Relaxed structures: GaAuBi2

Hydrostatic pressure was applied to GaAuBi2. The atoms and the lattice relaxed at each pressure.

GaAuBi2 (R3m), relaxed in AM05 (VASP):
{"group": "R3m", "cell": {"a": 4.417, "c": 22.641}, "sites": [["Au", "3a", 0, 0, 0.4975], ["Bi", "3a", 0, 0, 0.3753], ["Bi", "3a", 0, 0, 0.8779], ["Ga", "3a", 0, 0, 0.9997]]}

GaAuBi2 (R3m), relaxed in r2SCAN+D4 (VASP):
{"group": "R3m", "cell": {"a": 4.392, "c": 22.79}, "sites": [["Au", "3a", 0, 0, 0.5032], ["Bi", "3a", 0, 0, 0.1212], ["Bi", "3a", 0, 0, 0.6249], ["Ga", "3a", 0, 0, 0.0003]]}

GaAuBi2 (R3m), relaxed in r2SCAN-L (VASP):
{"group": "R3m", "cell": {"a": 4.429, "c": 23.147}, "sites": [["Au", "3a", 0, 0, 0.4964], ["Bi", "3a", 0, 0, 0.3748], ["Bi", "3a", 0, 0, 0.8796], ["Ga", "3a", 0, 0, 0.9996]]}

GaAuBi2 (R3m), relaxed in optB88-vdW (CP2K):
{"group": "R3m", "cell": {"a": 4.527, "c": 23.082}, "sites": [["Au", "3a", 0, 0, 0.5025], ["Bi", "3a", 0, 0, 0.1223], ["Bi", "3a", 0, 0, 0.625], ["Ga", "3a", 0, 0, 0.9997]]}

GaAuBi2 (R3m), at 1.5 GPa, relaxed in r2SCAN (our DFT code):
{"group": "R3m", "cell": {"a": 4.347, "c": 22.808}, "sites": [["Au", "3a", 0, 0, 0.4962], ["Bi", "3a", 0, 0, 0.3753], ["Bi", "3a", 0, 0, 0.8796], ["Ga", "3a", 0, 0, 0.9993]]}

GaAuBi2 (R3m), at 1.5 GPa, relaxed in PBEsol (our DFT code):
{"group": "R3m", "cell": {"a": 4.312, "c": 22.81}, "sites": [["Au", "3a", 0, 0, 0.5039], ["Bi", "3a", 0, 0, 0.1205], ["Bi", "3a", 0, 0, 0.6238], ["Ga", "3a", 0, 0, 0.0014]]}

GaAuBi2 (R3m), at 1.5 GPa, relaxed in r2SCAN+D4 (VASP):
{"group": "R3m", "cell": {"a": 4.313, "c": 22.895}, "sites": [["Au", "3a", 0, 0, 0.4958], ["Bi", "3a", 0, 0, 0.3759], ["Bi", "3a", 0, 0, 0.88], ["Ga", "3a", 0, 0, 0.9987]]}

GaAuBi2 (R3m), at 1.5 GPa, relaxed in r2SCAN-L (VASP):
{"group": "R3m", "cell": {"a": 4.351, "c": 23.166}, "sites": [["Au", "3a", 0, 0, 0.4954], ["Bi", "3a", 0, 0, 0.3753], ["Bi", "3a", 0, 0, 0.8806], ["Ga", "3a", 0, 0, 0.9991]]}

GaAuBi2 (R3m), at 1.5 GPa, relaxed in HSE06 (our DFT code):
{"group": "R3m", "cell": {"a": 4.347, "c": 22.861}, "sites": [["Au", "3a", 0, 0, 0.5041], ["Bi", "3a", 0, 0, 0.1201], ["Bi", "3a", 0, 0, 0.625], ["Ga", "3a", 0, 0, 0.0004]]}

GaAuBi2 (R3m), at 3 GPa, relaxed in r2SCAN (our DFT code):
{"group": "R3m", "cell": {"a": 4.283, "c": 22.833}, "sites": [["Au", "3a", 0, 0, 0.5046], ["Bi", "3a", 0, 0, 0.1195], ["Bi", "3a", 0, 0, 0.6243], ["Ga", "3a", 0, 0, 0.0012]]}

GaAuBi2 (R3m), at 3 GPa, relaxed in PBEsol (our DFT code):
{"group": "R3m", "cell": {"a": 4.169, "c": 23.503}, "sites": [["Au", "3a", 0, 0, 0.5062], ["Bi", "3a", 0, 0, 0.1183], ["Bi", "3a", 0, 0, 0.6214], ["Ga", "3a", 0, 0, 0.0037]]}

GaAuBi2 (R3m), at 3 GPa, relaxed in r2SCAN+D4 (VASP):
{"group": "R3m", "cell": {"a": 4.238, "c": 23.046}, "sites": [["Au", "3a", 0, 0, 0.5052], ["Bi", "3a", 0, 0, 0.119], ["Bi", "3a", 0, 0, 0.6232], ["Ga", "3a", 0, 0, 0.0022]]}

GaAuBi2 (R3m), at 3 GPa, relaxed in r2SCAN-L (VASP):
{"group": "R3m", "cell": {"a": 4.267, "c": 23.316}, "sites": [["Au", "3a", 0, 0, 0.4942], ["Bi", "3a", 0, 0, 0.3762], ["Bi", "3a", 0, 0, 0.8818], ["Ga", "3a", 0, 0, 0.9982]]}

GaAuBi2 (R3m), at 3 GPa, relaxed in HSE06 (our DFT code):
{"group": "R3m", "cell": {"a": 4.261, "c": 23.07}, "sites": [["Au", "3a", 0, 0, 0.5053], ["Bi", "3a", 0, 0, 0.1188], ["Bi", "3a", 0, 0, 0.624], ["Ga", "3a", 0, 0, 0.0014]]}

GaAuBi2 (R3m), at 6 GPa, relaxed in r2SCAN (our DFT code):
{"group": "R3m", "cell": {"a": 4.097, "c": 23.57}, "sites": [["Au", "3a", 0, 0, 0.4926], ["Bi", "3a", 0, 0, 0.3786], ["Bi", "3a", 0, 0, 0.8832], ["Ga", "3a", 0, 0, 0.996]]}

GaAuBi2 (R3m), at 6 GPa, relaxed in PBEsol (our DFT code):
{"group": "R3m", "cell": {"a": 4.041, "c": 23.698}, "sites": [["Au", "3a", 0, 0, 0.492], ["Bi", "3a", 0, 0, 0.3795], ["Bi", "3a", 0, 0, 0.8836], ["Ga", "3a", 0, 0, 0.9953]]}

GaAuBi2 (R3m), at 6 GPa, relaxed in AM05 (VASP):
{"group": "R3m", "cell": {"a": 4.057, "c": 23.636}, "sites": [["Au", "3a", 0, 0, 0.4922], ["Bi", "3a", 0, 0, 0.3793], ["Bi", "3a", 0, 0, 0.8834], ["Ga", "3a", 0, 0, 0.9955]]}

GaAuBi2 (R3m), at 6 GPa, relaxed in r2SCAN+D4 (VASP):
{"group": "R3m", "cell": {"a": 4.069, "c": 23.624}, "sites": [["Au", "3a", 0, 0, 0.4923], ["Bi", "3a", 0, 0, 0.379], ["Bi", "3a", 0, 0, 0.8834], ["Ga", "3a", 0, 0, 0.9956]]}

GaAuBi2 (R3m), at 6 GPa, relaxed in r2SCAN-L (VASP):
{"group": "R3m", "cell": {"a": 4.076, "c": 23.998}, "sites": [["Au", "3a", 0, 0, 0.5085], ["Bi", "3a", 0, 0, 0.1156], ["Bi", "3a", 0, 0, 0.6212], ["Ga", "3a", 0, 0, 0.0044]]}

GaAuBi2 (R3m), at 6 GPa, relaxed in HSE06 (our DFT code):
{"group": "R3m", "cell": {"a": 4.001, "c": 24.32}, "sites": [["Au", "3a", 0, 0, 0.4907], ["Bi", "3a", 0, 0, 0.3806], ["Bi", "3a", 0, 0, 0.8848], ["Ga", "3a", 0, 0, 0.9943]]}
